Relaxed point defects in Zn2TiO4 (P4322)

Each is one defect in a periodic cell, named by the atoms that it adds and removes. Nearby atoms may have rearranged, and its site needn't be the most stable one. Unless it was free, the lattice is the bulk crystal's, which may come from another functional.

Zn in place of one Ti atom (O64Ti15Zn33, charge -1, atomic moments summing to 0.9 μB), loosely relaxed in r2SCAN:
112
Lattice="6 6 -8.379 6 -6 -8.379 -6 6 -8.379" pbc="T T T"
Zn 4.468 7.528 -21.993
O 4.397 5.871 -20.962
O 4.419 3.126 -20.859
Ti 3.017 4.566 -20.95
Zn 6.001 4.551 -20.935
O 3.078 4.415 -19.009
O 3.145 1.598 -18.874
O 5.88 1.599 -18.882
Ti 4.525 2.928 -18.87
O 5.84 4.419 -18.884
Zn 4.539 5.974 -18.843
O 9.1 1.596 -18.708
O 3.093 7.577 -18.717
Zn 1.528 4.468 -17.798
Zn 7.481 4.469 -17.833
O 4.457 2.93 -16.915
O 4.455 0.131 -16.802
O 7.581 0.15 -16.766
O 10.418 0.151 -16.751
Zn 0.024 1.457 -16.755
Zn 3 1.496 -16.758
Zn 5.976 1.457 -16.761
Ti 8.999 1.45 -16.758
O 1.588 6.149 -16.772
Ti 3 7.433 -16.759
O 1.546 0.131 -16.715
O 4.411 6.149 -16.745
Zn -0.003 7.45 -16.749
O 1.542 2.931 -16.601
O 7.577 2.897 -16.628
O 1.592 8.906 -16.615
Zn 4.472 4.468 -15.718
O 8.899 1.596 -14.807
O 2.905 7.578 -14.801
Zn 1.499 0.007 -14.686
Zn 7.46 0 -14.666
Ti 7.42 3.001 -14.656
O 6.141 4.413 -14.669
Zn 1.459 5.973 -14.674
O 0.147 7.582 -14.657
Ti 1.435 8.994 -14.66
O 0.155 10.413 -14.653
O 0.119 1.599 -14.635
O 2.854 1.598 -14.643
O 6.144 1.586 -14.648
Ti 1.474 2.928 -14.646
O 0.159 4.418 -14.632
O 2.92 4.415 -14.508
Zn 4.482 1.515 -13.599
Zn -1.522 7.515 -13.611
Zn 4.484 7.508 -13.618
O 1.58 3.126 -12.657
O 7.576 3.085 -12.708
O 1.608 9.092 -12.709
Zn 6.012 -1.451 -12.569
Ti 3.005 -1.437 -12.568
O 1.597 -0.155 -12.563
O 4.426 -0.156 -12.555
O 7.584 -0.142 -12.581
Zn 5.986 4.549 -12.569
Zn -0.003 4.551 -12.582
Ti 2.981 4.567 -12.567
O -1.599 5.845 -12.574
O 1.602 5.871 -12.554
O 4.415 5.859 -12.556
O 4.423 -2.915 -12.43
O -1.61 3.092 -12.428
O 4.421 3.1 -12.411
Zn 1.522 1.515 -11.526
Zn 7.514 1.507 -11.52
Zn 1.532 7.528 -11.523
O 3.093 -1.601 -10.606
O -2.929 4.385 -10.62
O 3.104 4.413 -10.592
O 5.855 -4.413 -10.491
Ti 4.58 -2.999 -10.483
O 5.858 -1.586 -10.468
Zn 4.534 -0.005 -10.465
O -0.148 1.582 -10.482
O 5.854 1.582 -10.465
Ti -1.437 2.992 -10.476
Ti 4.577 3.009 -10.465
O -0.157 4.412 -10.485
O 5.864 4.411 -10.457
Zn -1.5 6.006 -10.451
Zn 4.539 6 -10.471
O 3.097 1.587 -10.332
Zn -4.47 4.516 -9.4
Zn 1.508 4.487 -9.437
O 4.422 -3.104 -8.51
O -1.594 2.906 -8.522
O 4.412 2.902 -8.502
O 1.589 0.134 -8.392
O 4.409 0.134 -8.366
Zn 0.001 1.45 -8.39
Ti 2.999 1.424 -8.378
O 1.586 2.902 -8.257
Zn -1.531 4.517 -7.359
Zn 4.518 -1.531 -7.304
Zn 4.49 4.487 -7.322
O 2.902 1.587 -6.425
Zn 1.465 -0.005 -6.293
O 0.144 1.582 -6.295
Ti 1.421 3.009 -6.295
O 0.136 4.411 -6.301
O 2.905 -1.601 -6.153
O 2.895 4.412 -6.166
O -3.073 4.386 -6.139
O 1.578 3.101 -4.348
Ti 2.993 -1.437 -4.191
O 1.573 -0.156 -4.202
Zn 1.518 1.515 -3.159

Zn in place of one Ti atom (O64Ti15Zn33, charge +1, atomic moments summing to 2.7 μB), relaxed in r2SCAN:
112
Lattice="6 6 -8.379 6 -6 -8.379 -6 6 -8.379" pbc="T T T"
Zn 4.457 7.514 -21.976
Zn 6.001 4.548 -20.96
Ti 2.994 4.572 -20.936
O 4.41 5.855 -20.938
O 4.434 3.101 -20.828
O 3.093 4.386 -18.99
O 5.886 1.603 -18.88
Ti 4.605 2.979 -18.877
O 5.871 4.427 -18.879
O 3.151 1.546 -18.789
Zn 4.539 5.986 -18.842
O 9.102 1.595 -18.713
O 3.09 7.584 -18.717
Zn 1.522 4.48 -17.807
O 4.48 2.922 -16.903
O 4.483 0.13 -16.814
O 7.58 0.153 -16.764
O 10.419 0.153 -16.752
Zn 0.007 1.465 -16.759
Zn 2.999 1.524 -16.758
Zn 5.992 1.465 -16.758
Ti 9 1.455 -16.759
O 1.585 6.146 -16.761
O 4.414 6.145 -16.756
Ti 3 7.429 -16.757
O 1.518 0.13 -16.705
O 1.518 2.924 -16.613
O 7.574 2.894 -16.63
O 1.592 8.903 -16.617
Zn 4.478 4.479 -15.709
O 8.898 1.595 -14.804
O 2.908 7.584 -14.799
Zn 1.493 -0.001 -14.682
Zn 7.466 -0.006 -14.667
O 2.85 1.546 -14.728
O 6.141 1.578 -14.65
O 6.142 4.408 -14.654
Zn 1.459 5.986 -14.674
O 0.146 7.599 -14.66
Ti 1.457 8.98 -14.666
O 0.174 10.446 -14.666
O 0.113 1.602 -14.637
Ti 1.395 2.978 -14.64
Ti 7.42 2.993 -14.64
O 0.128 4.426 -14.636
O 8.91 -1.587 -14.525
O 2.905 4.386 -14.527
Zn 4.469 1.517 -13.621
Zn -1.514 7.505 -13.612
O 1.567 3.101 -12.688
O 7.584 3.084 -12.7
O 1.597 9.101 -12.712
Ti 3.02 -1.446 -12.583
Zn 6.01 -1.447 -12.576
O 1.588 -0.142 -12.603
O 4.417 -0.148 -12.571
O 7.592 -0.141 -12.565
Zn -0.002 4.547 -12.557
Ti 3.003 4.573 -12.58
Zn 5.988 4.553 -12.562
O 1.589 5.855 -12.577
O 4.406 5.86 -12.572
O -1.59 5.858 -12.533
O 4.416 -2.915 -12.438
O -1.598 3.101 -12.425
O 4.404 3.094 -12.432
Zn 1.514 1.505 -11.525
Zn 7.5 1.51 -11.507
Zn 1.542 7.516 -11.541
O 3.098 -1.596 -10.619
O -2.935 4.389 -10.609
O 3.088 4.414 -10.613
O 5.858 -4.421 -10.488
Ti 4.58 -3.005 -10.497
O 5.857 -1.591 -10.482
Zn 4.533 -0.004 -10.469
O -0.147 1.599 -10.48
O 5.843 1.583 -10.468
Ti -1.461 2.978 -10.471
Ti 4.557 2.999 -10.473
O -0.177 4.448 -10.472
O 5.849 4.41 -10.474
Zn -1.494 6 -10.455
Zn 4.533 5.995 -10.471
O 3.088 1.587 -10.336
Zn 1.523 -1.517 -9.435
Zn -4.496 4.502 -9.406
Zn 1.505 4.485 -9.439
O 4.424 -3.106 -8.508
O -1.592 2.903 -8.52
O 4.407 2.909 -8.512
O 1.589 0.138 -8.384
O 4.408 0.138 -8.374
Ti 2.999 1.434 -8.378
Zn 0.007 1.457 -8.383
Zn 5.991 1.456 -8.377
O 1.591 2.91 -8.247
Zn -1.505 4.503 -7.352
Zn 4.476 -1.517 -7.323
Zn 4.492 4.484 -7.32
O 2.912 1.586 -6.42
Zn 1.465 -0.004 -6.289
O 0.155 1.583 -6.291
Ti 1.44 2.998 -6.287
O 0.151 4.41 -6.285
O -3.066 4.389 -6.15
O 2.9 -1.597 -6.14
Zn -1.501 1.51 -5.251
O 1.596 3.094 -4.327
Ti 2.979 -1.446 -4.176
O 1.581 -0.148 -4.187
Zn 1.531 1.517 -3.137

Zn in place of one Ti atom (O160Ti39Zn81, charge -2), relaxed in r2SCAN:
280
Lattice="6 12.0001 -8.379 6 12.0001 8.379 12.0001 -6 -8.379" pbc="T T T"
O 18.106 7.612 -14.627
Zn 16.465 7.528 -13.611
O 13.583 9.098 -12.707
Ti 14.999 4.573 -12.565
O 13.584 5.86 -12.567
O 16.401 5.865 -12.561
Zn 18.004 10.547 -12.579
O 16.406 3.105 -12.43
O 16.384 9.093 -12.414
Zn 13.526 1.504 -11.536
Zn 13.513 7.527 -11.52
O 15.094 4.414 -10.609
O 15.085 10.415 -10.602
O 11.859 4.413 -10.471
Zn 10.54 6.003 -10.473
Zn 16.543 6.009 -10.47
O 11.852 7.58 -10.477
O 17.857 7.594 -10.475
Ti 10.564 9.007 -10.477
Ti 16.569 9.007 -10.473
O 11.857 10.394 -10.496
O 17.85 10.42 -10.466
Zn 16.545 12.008 -10.466
O 15.097 1.596 -10.339
O 15.089 7.594 -10.332
O 21.094 13.608 -10.328
Zn 13.524 -1.519 -9.437
Zn 13.521 4.486 -9.427
Zn 13.498 10.496 -9.425
Zn 19.523 10.486 -9.429
O 10.418 2.9 -8.518
O 16.41 2.914 -8.521
O 10.41 8.891 -8.521
O 16.405 8.907 -8.513
O 16.415 14.911 -8.514
O 22.415 14.916 -8.512
Zn 12.054 -4.55 -8.395
O 10.417 0.137 -8.377
O 13.589 0.16 -8.392
Ti 15.003 1.428 -8.38
Zn 12.006 1.452 -8.38
O 10.416 6.138 -8.377
O 13.59 6.147 -8.38
O 16.413 6.15 -8.377
Ti 9.003 7.437 -8.378
Ti 15.001 7.441 -8.376
Zn 12.002 7.453 -8.384
Zn 18.008 7.459 -8.382
O 10.519 12.092 -8.436
O 13.601 12.147 -8.371
O 16.417 12.155 -8.375
O 19.591 12.152 -8.379
Zn 11.947 13.449 -8.361
Ti 14.987 13.438 -8.375
Ti 21.005 13.44 -8.38
Zn 18.004 13.46 -8.376
O 7.48 12.093 -8.322
O 13.592 2.916 -8.239
O 7.595 8.894 -8.237
O 13.587 8.911 -8.242
O 19.592 14.916 -8.241
Zn 10.474 10.519 -7.368
Zn 10.528 -1.53 -7.311
Zn 10.488 4.479 -7.336
Zn 16.479 4.484 -7.338
Zn 16.473 10.49 -7.339
Zn 16.481 16.481 -7.332
Zn 22.5 16.498 -7.328
O 8.915 1.585 -6.423
O 14.904 1.596 -6.421
O 8.907 7.575 -6.42
O 14.905 7.592 -6.422
O 14.907 13.594 -6.418
O 20.907 13.608 -6.425
Ti 13.462 -3.059 -6.332
Zn 13.449 -0.018 -6.285
O 12.144 1.594 -6.283
Ti 7.432 2.997 -6.285
Ti 13.434 2.997 -6.286
O 6.152 4.411 -6.29
O 12.148 4.416 -6.286
Zn 7.464 5.996 -6.288
Zn 13.463 5.998 -6.284
O 6.151 7.581 -6.285
O 12.146 7.581 -6.284
O 18.146 7.586 -6.292
Ti 7.434 9.008 -6.281
Ti 13.418 9.006 -6.285
Ti 19.435 9.011 -6.281
O 6.14 10.396 -6.257
O 12.137 10.402 -6.275
O 18.135 10.412 -6.301
Zn 7.488 12.021 -6.325
Zn 13.44 11.996 -6.285
Zn 19.464 11.997 -6.282
O 8.848 13.607 -6.279
O 18.149 13.593 -6.283
Ti 13.42 15 -6.285
Ti 19.435 15.004 -6.284
O 12.151 16.421 -6.271
O 18.145 16.417 -6.286
Zn 19.459 18.001 -6.288
O 12.144 -1.557 -6.232
O 8.915 4.405 -6.152
O 14.899 10.411 -6.151
O 12.15 13.594 -6.244
O 8.913 -1.596 -6.146
O 14.908 4.414 -6.147
O 8.926 10.376 -6.133
O 14.912 16.411 -6.141
O 20.91 16.416 -6.146
Zn 10.486 1.514 -5.231
Zn 4.486 7.538 -5.248
Zn 10.478 7.521 -5.242
Zn 16.487 7.524 -5.243
Zn 10.459 13.519 -5.233
Zn 16.482 13.522 -5.243
O 7.618 3.09 -4.342
O 13.589 3.108 -4.326
O 7.595 9.088 -4.319
O 13.589 9.096 -4.326
O 7.581 15.144 -4.281
O 13.598 15.101 -4.317
O 19.59 15.099 -4.326
Zn 5.991 -1.443 -4.19
Ti 8.999 -1.43 -4.184
O 7.589 -0.143 -4.195
O 10.405 -0.138 -4.175
O 13.601 -0.112 -4.167
Zn 5.991 4.541 -4.183
Ti 8.999 4.566 -4.193
Zn 11.997 4.553 -4.19
Ti 15.002 4.571 -4.187
O 4.398 5.887 -4.214
O 7.595 5.854 -4.197
O 10.415 5.857 -4.191
O 13.589 5.861 -4.187
O 16.411 5.86 -4.196
Zn 11.995 10.544 -4.184
Zn 5.998 10.563 -4.189
Ti 8.997 10.572 -4.196
Ti 15.001 10.568 -4.192
Zn 18.002 10.557 -4.199
O 10.417 11.848 -4.174
O 7.59 11.85 -4.181
O 13.584 11.855 -4.187
O 16.407 11.863 -4.198
O 19.583 11.857 -4.21
Ti 8.969 16.561 -4.194
Zn 11.991 16.556 -4.183
Ti 14.994 16.567 -4.19
Zn 17.996 16.552 -4.19
O 10.417 17.859 -4.17
O 13.592 17.86 -4.18
O 16.413 17.854 -4.192
O 4.417 3.139 -4.099
O 10.42 3.096 -4.051
O 16.403 3.094 -4.053
O 16.403 9.102 -4.062
O 16.415 15.094 -4.052
O 10.415 9.085 -4.043
O 10.417 15.104 -4.037
Zn 7.532 1.524 -3.15
Zn 7.523 13.537 -3.164
Zn 13.522 1.541 -3.135
Zn 7.516 7.511 -3.147
Zn 13.517 7.524 -3.141
Zn 13.514 13.52 -3.143
Zn 13.518 19.526 -3.137
O 3.089 4.434 -2.248
O 9.093 4.408 -2.234
O 15.096 4.418 -2.232
O 9.099 10.402 -2.225
O 15.092 10.415 -2.239
O 9.109 16.419 -2.209
O 15.104 16.405 -2.23
Zn 4.514 0.02 -2.054
O 3.151 1.606 -2.102
O 5.894 1.609 -2.132
O 11.861 1.598 -2.09
Ti 10.569 3.006 -2.089
O 5.856 4.44 -2.149
O 11.858 4.421 -2.091
Zn 4.552 5.983 -2.098
Zn 10.538 6.004 -2.096
Zn 16.557 6.009 -2.094
O 5.858 7.594 -2.097
O 11.856 7.587 -2.093
O 17.851 7.598 -2.135
Ti 4.569 8.997 -2.095
Ti 10.568 9.004 -2.094
Ti 16.581 9.005 -2.095
O 5.853 10.419 -2.094
O 11.858 10.411 -2.083
O 17.849 10.426 -2.108
Zn 10.542 12.006 -2.091
Zn 16.541 12.005 -2.099
O 11.859 13.588 -2.086
O 17.862 13.588 -2.102
Ti 10.568 15.012 -2.097
Ti 16.576 14.999 -2.098
O 11.866 16.414 -2.08
Zn 10.539 18.004 -2.097
O 11.856 19.591 -2.09
Ti 10.578 21.01 -2.089
O 9.104 1.596 -1.956
Ti 4.538 2.939 -2.048
O 9.093 7.585 -1.958
O 15.092 7.597 -1.961
O 9.096 13.593 -1.956
O 15.098 13.589 -1.958
O 15.093 19.575 -1.958
Zn 7.477 4.463 -1.075
Zn 7.52 10.48 -1.052
Zn 13.521 4.493 -1.045
Zn 13.527 10.481 -1.048
Zn 13.531 16.478 -1.046
Zn 13.518 22.522 -1.014
O 4.509 2.979 -0.16
O 10.406 8.897 -0.135
O 16.405 8.91 -0.147
O 10.414 14.9 -0.129
Zn 3.001 1.423 -0.001
O 7.589 6.131 -0.008
O 10.414 6.143 0.002
O 16.399 6.148 -0.005
O 4.415 6.159 0.011
O 13.585 6.152 -0.001
Zn 6.006 7.449 -0.002
Ti 8.994 7.421 -0.004
Ti 15.013 7.44 -0.004
Zn 12.004 7.457 0
O 7.591 12.141 -0.003
O 10.413 12.141 0.003
O 13.592 12.142 0
Ti 9.003 13.437 0.001
Ti 15.009 13.424 0.004
Zn 12.004 13.453 0.004
O 13.592 18.137 -0.003
O 10.415 18.151 0.005
Zn 12.009 19.453 0.004
O 7.597 2.91 0.147
O 7.589 8.899 0.132
O 13.587 8.911 0.139
O 7.592 14.904 0.13
O 13.602 14.901 0.137
O 1.494 2.982 0.159
Zn 10.478 10.475 1.045
Zn 10.484 16.481 1.048
Zn 4.48 4.479 1.054
O 8.9 7.582 1.954
O 14.895 7.591 1.957
O 8.906 13.591 1.957
Zn 7.458 5.996 2.096
O 6.141 7.584 2.093
O 12.142 7.589 2.097
Ti 7.428 9 2.096
Ti 13.432 9.003 2.095
O 6.139 10.409 2.085
O 12.142 10.415 2.092
Zn 7.461 11.997 2.091
Zn 13.464 11.995 2.095
O 12.147 13.585 2.1
O 2.915 4.433 2.247
O 8.901 10.398 2.226
O 8.896 16.415 2.209
Zn 10.477 7.515 3.138
Zn 4.479 7.503 3.151
Zn 10.476 13.529 3.167
O 7.579 9.085 4.043
O 7.582 15.106 4.036
Zn 5.994 10.543 4.183
Ti 8.997 10.569 4.198
O 7.578 11.846 4.175
O 10.405 11.847 4.185
Ti 9.032 16.56 4.192
O 10.4 9.085 4.32
Zn 7.538 13.522 5.229
O 9.071 10.373 6.135
O 5.856 10.411 6.273

Ti in place of one O atom (O63Ti17Zn32), loosely relaxed in r2SCAN:
112
Lattice="6 6 -8.379 6 -6 -8.379 -6 6 -8.379" pbc="T T T"
O 7.591 3.144 -21.063
Ti 3.078 4.636 -20.948
O 4.46 5.897 -20.948
O 4.422 3.111 -20.769
Zn 6.014 4.49 -20.835
O 3.112 4.454 -18.974
O 5.812 1.585 -18.77
Ti 4.465 2.992 -18.756
O 5.854 4.394 -18.786
Zn 4.574 6.001 -18.834
O 3.092 1.609 -18.684
O 8.98 1.777 -18.674
O 3.121 7.603 -18.685
Zn 1.541 4.562 -17.805
O 1.391 0.193 -16.955
O 7.641 0.14 -16.762
O 4.37 2.889 -16.84
O 4.353 0.129 -16.723
O 10.506 0.236 -16.676
Zn 5.961 1.412 -16.717
Ti 8.959 1.517 -16.692
O 1.528 2.964 -16.686
O 1.619 6.181 -16.742
O 4.465 6.154 -16.733
Ti 3.064 7.421 -16.706
Zn 0.039 7.458 -16.715
Ti 2.88 1.424 -16.619
O 7.618 2.929 -16.583
O 1.62 8.897 -16.574
Ti 0.029 1.712 -16.465
Zn 4.548 4.483 -15.722
O 8.952 1.614 -14.773
O 2.931 7.59 -14.771
O 2.954 1.596 -14.733
O 6.2 1.572 -14.674
Ti 1.363 2.924 -14.652
Ti 1.455 9.074 -14.655
Zn 7.515 0.004 -14.647
Ti 7.469 3.01 -14.595
O 2.935 4.43 -14.623
O 6.183 4.409 -14.649
Zn 1.516 6.033 -14.6
O 0.188 7.632 -14.605
O 0.175 10.471 -14.643
O 8.935 -1.568 -14.513
O 0.187 4.537 -14.507
Zn 0.902 0.338 -14.368
Zn -1.251 1.619 -13.761
Zn 4.546 1.456 -13.645
Zn -1.475 7.54 -13.57
Ti 3 4.242 -12.782
O 7.607 -2.869 -12.691
O 7.613 3.099 -12.677
Ti 3.034 -1.407 -12.623
O 4.457 -0.158 -12.559
O 7.621 -0.124 -12.553
O 1.561 3.026 -12.588
Ti -2.932 4.582 -12.552
O 4.469 5.792 -12.639
Zn 6.049 -1.442 -12.545
O 1.594 -0.147 -12.528
Zn 0.084 4.62 -12.481
Zn 6.03 4.55 -12.545
O -1.556 5.883 -12.521
O 4.417 -2.928 -12.393
O 4.443 3.034 -12.438
O -1.576 3.089 -12.414
O 1.744 5.869 -12.436
Zn 1.296 7.629 -11.563
Zn 7.543 1.526 -11.483
Zn 1.539 1.463 -11.419
Zn 3.403 6.173 -11.105
O 3.125 -1.534 -10.582
O 3.145 4.342 -10.57
O -2.834 4.414 -10.596
Ti 4.56 -2.904 -10.461
O 5.875 -1.544 -10.463
Ti -1.399 2.972 -10.49
O 6.028 4.228 -10.486
O 5.903 -4.289 -10.415
Zn 4.553 0.012 -10.446
O -0.115 1.566 -10.416
O 5.87 1.558 -10.447
Ti 4.554 2.955 -10.41
O -0.117 4.411 -10.442
Zn -1.48 6.001 -10.394
O 3.131 1.578 -10.283
Zn 5.633 5.922 -9.873
Zn 1.529 -1.508 -9.412
Zn -4.269 4.389 -9.357
Zn 1.529 4.444 -9.396
O -1.568 2.91 -8.497
O 4.455 2.93 -8.479
O 4.445 -3.064 -8.439
O 1.63 0.143 -8.333
O 4.456 0.155 -8.312
Ti 3.036 1.408 -8.292
Zn 0.04 1.474 -8.349
O 1.633 2.896 -8.205
Zn -1.486 4.486 -7.325
Zn 4.497 4.503 -7.29
Zn 4.579 -1.475 -7.205
O 2.944 1.604 -6.37
O 0.183 1.593 -6.26
O 0.176 4.426 -6.277
Zn 1.482 0.006 -6.223
Ti 1.446 3.019 -6.245
O 2.937 -1.575 -6.112
O -3.032 4.362 -6.111
Zn -1.486 1.501 -5.236
O 1.617 -0.134 -4.134
Zn 1.576 1.571 -3.146

Ti in place of one O atom (O63Ti17Zn32, charge +2), loosely relaxed in r2SCAN:
112
Lattice="6 6 -8.379 6 -6 -8.379 -6 6 -8.379" pbc="T T T"
Zn 4.496 7.496 -22.018
O 7.571 3.172 -21.103
O 4.431 3.123 -20.895
Zn 6.019 4.609 -20.924
O 4.406 5.858 -20.937
O 3.076 4.401 -18.968
O 5.862 1.6 -18.86
Ti 4.564 3.014 -18.894
O 5.865 4.424 -18.854
Zn 4.567 6.005 -18.85
O 3.107 1.628 -18.744
O 9.115 1.667 -18.734
O 3.112 7.598 -18.728
Zn 1.496 4.221 -17.543
O 1.458 0.211 -16.858
O 4.402 2.94 -16.923
O 4.368 0.151 -16.762
O 7.642 0.186 -16.79
O 10.571 0.379 -16.793
Ti 2.996 1.525 -16.787
Zn 5.989 1.463 -16.78
Ti 9 1.492 -16.771
Ti 0.12 1.727 -16.789
O 4.436 6.175 -16.763
Ti 2.995 7.416 -16.831
Zn 0.032 7.451 -16.776
O 1.601 6.159 -16.749
O 7.646 2.948 -16.647
O 1.611 8.949 -16.638
Zn 4.534 4.519 -15.741
O 2.933 1.648 -14.825
O 8.927 1.636 -14.827
O 0.093 1.695 -14.806
Ti 1.537 3.094 -14.755
O 2.91 7.641 -14.789
O 0.136 10.466 -14.793
Zn 7.501 0.045 -14.692
Zn 1.468 0.115 -14.673
O 6.171 1.616 -14.718
Ti 7.451 3.035 -14.685
O 6.187 4.444 -14.692
Zn 1.446 6.057 -14.676
O 0.103 7.703 -14.66
Ti 1.563 9.003 -14.662
O 0.172 4.485 -14.64
O 2.884 -1.513 -14.549
O 8.827 -1.532 -14.467
O 2.975 4.459 -14.546
Zn 4.516 1.569 -13.66
Zn -1.449 7.348 -13.468
O 7.555 -2.862 -12.677
O 1.656 3.108 -12.734
O 7.593 3.122 -12.711
Zn 5.985 -1.386 -12.564
Ti 2.995 -1.333 -12.596
O 1.566 -0.069 -12.616
O 4.398 -0.067 -12.564
O 7.553 -0.067 -12.568
Ti -2.964 4.507 -12.573
Zn 0.05 4.491 -12.57
Ti 2.977 4.616 -12.591
Zn 6.02 4.598 -12.592
O 1.619 5.917 -12.588
O 4.458 5.893 -12.592
O 4.388 -2.848 -12.458
Ti 8.904 -1.353 -12.463
O -1.526 5.774 -12.494
O -1.566 3.059 -12.432
O 4.49 3.141 -12.43
Zn 1.535 1.566 -11.526
Zn 7.522 1.569 -11.505
Zn 1.525 7.585 -11.525
O 3.079 -1.515 -10.626
O -2.812 4.4 -10.624
O 3.131 4.472 -10.627
Zn 4.514 6.153 -10.601
Ti 4.537 -2.853 -10.525
O 5.856 -1.525 -10.48
Zn 4.59 0.066 -10.464
O -0.099 1.571 -10.455
O 5.87 1.661 -10.462
Ti -1.346 2.998 -10.464
Ti 4.538 3.018 -10.544
O -0.068 4.394 -10.474
O 5.907 -4.297 -10.412
Zn -1.404 5.981 -10.435
O 3.107 1.677 -10.314
O 5.838 4.501 -10.311
Zn -4.302 4.494 -9.495
Zn 1.507 -1.467 -9.416
Zn 1.582 4.495 -9.41
O 4.511 -3.024 -8.525
O -1.57 2.918 -8.522
O 4.42 0.191 -8.387
Ti 2.996 1.457 -8.36
O 4.461 2.972 -8.446
O 1.623 0.182 -8.34
Zn 0.004 1.484 -8.348
Zn 5.458 4.716 -8.278
O 1.607 2.933 -8.208
Zn -1.525 4.501 -7.361
Zn 4.527 -1.449 -7.309
O 3.027 1.697 -6.389
Zn 4.401 3.444 -6.422
O 0.184 1.598 -6.26
Ti 1.376 3.079 -6.262
O 0.115 4.462 -6.278
Zn 1.503 0.038 -6.24
O 2.943 -1.555 -6.142
Zn -1.493 1.551 -5.249
O 1.628 -0.145 -4.161
Zn 1.539 1.54 -3.167

Ti in place of one O atom (O63Ti17Zn32, charge +4), loosely relaxed in r2SCAN:
112
Lattice="6 6 -8.379 6 -6 -8.379 -6 6 -8.379" pbc="T T T"
O 7.617 3.136 -21.082
Zn 6.014 4.424 -20.959
O 4.411 3.143 -20.875
O 4.57 6.038 -20.932
O 3.092 4.419 -19.022
O 5.869 1.61 -18.936
O 5.844 4.443 -18.889
O 3.117 1.59 -18.793
O 9.152 1.637 -18.799
Ti 4.599 3.011 -18.808
Zn 4.433 5.929 -18.75
O 3.104 7.581 -18.678
Zn 1.507 4.492 -17.855
Zn 1.533 10.416 -17.836
O 7.547 0.132 -16.897
Ti 2.87 1.344 -16.891
Ti 8.923 1.397 -16.93
O 4.431 2.918 -16.936
O 1.593 0.068 -16.849
O 4.39 0.134 -16.834
O 10.395 0.162 -16.756
Zn 5.942 1.421 -16.826
O 1.629 2.927 -16.675
O 7.591 2.949 -16.737
O 1.614 6.112 -16.729
O 4.45 6.147 -16.716
Zn 0 7.419 -16.7
Ti 2.998 7.383 -16.688
O 1.616 8.882 -16.627
Zn -0.497 1.497 -15.698
Zn 4.526 4.458 -15.726
O 8.877 1.596 -14.976
O 2.878 1.573 -14.862
Ti 7.467 3.043 -14.853
Zn 7.444 -0.031 -14.804
Zn 1.363 0.066 -14.782
O 6.211 1.586 -14.788
Ti 1.603 3.091 -14.835
O 2.929 7.6 -14.771
O 0.196 4.379 -14.671
Ti 1.427 9.052 -14.718
O 0.128 10.403 -14.68
O 6.144 4.386 -14.617
Zn 1.442 6.029 -14.615
O 0.169 7.599 -14.639
O 2.853 -1.524 -14.535
O 8.874 -1.536 -14.536
O 2.963 4.39 -14.479
Zn 4.588 1.546 -13.852
Zn -1.51 7.508 -13.633
Zn 9.308 1.448 -13.138
O 1.352 2.776 -12.799
O 7.721 2.972 -12.759
O 7.607 -2.849 -12.702
Ti 3.093 -1.592 -12.594
Ti 8.972 -1.576 -12.588
Zn 6.026 -1.258 -12.582
O 4.247 0.015 -12.595
O 7.733 -0.009 -12.601
O 1.338 0.069 -12.636
Zn 6.05 4.412 -12.579
Zn 0.038 4.529 -12.606
O -1.561 5.796 -12.619
O 1.625 5.803 -12.561
O 4.446 -2.825 -12.509
Ti 3.15 4.682 -12.512
O 4.509 5.868 -12.542
Ti 0.001 1.435 -12.405
O -1.465 2.888 -12.447
O 4.263 2.99 -12.435
Zn 2.714 1.444 -12.094
Zn 1.542 7.516 -11.562
Zn 7.417 1.532 -11.357
O 5.891 -4.352 -10.655
O 3.113 -1.535 -10.664
O -2.903 4.357 -10.675
O 5.886 -1.523 -10.569
O -0.159 1.568 -10.567
O 3.135 4.42 -10.608
O 5.906 4.359 -10.553
O -0.156 4.388 -10.538
Zn -1.411 6.026 -10.544
Ti 4.687 -3.027 -10.402
Zn 4.537 -0.044 -10.383
O 5.806 1.572 -10.385
Ti -1.519 3.084 -10.361
Ti 4.547 3.025 -10.34
Zn 4.826 6.033 -10.344
O 3.134 1.602 -10.245
Zn 1.531 -1.443 -9.527
Zn 1.503 4.43 -9.508
O 4.476 -3.117 -8.512
O -1.54 2.91 -8.491
O 4.406 2.941 -8.467
O 1.571 0.148 -8.361
Zn 0.018 1.451 -8.397
O 4.411 0.144 -8.307
Ti 2.992 1.399 -8.33
O 1.559 2.924 -8.242
Zn 4.533 -1.536 -7.32
Zn -1.547 4.543 -7.32
Zn 4.45 4.518 -7.301
O 2.88 1.624 -6.394
Zn 1.421 0.011 -6.285
O 0.16 1.607 -6.264
Ti 1.394 3.029 -6.345
O 2.92 -1.609 -6.191
O 0.106 4.46 -6.232
Zn -1.479 1.536 -5.237
Ti 2.998 -1.426 -4.265
O 1.617 -0.196 -4.215
Zn 1.561 1.507 -3.209
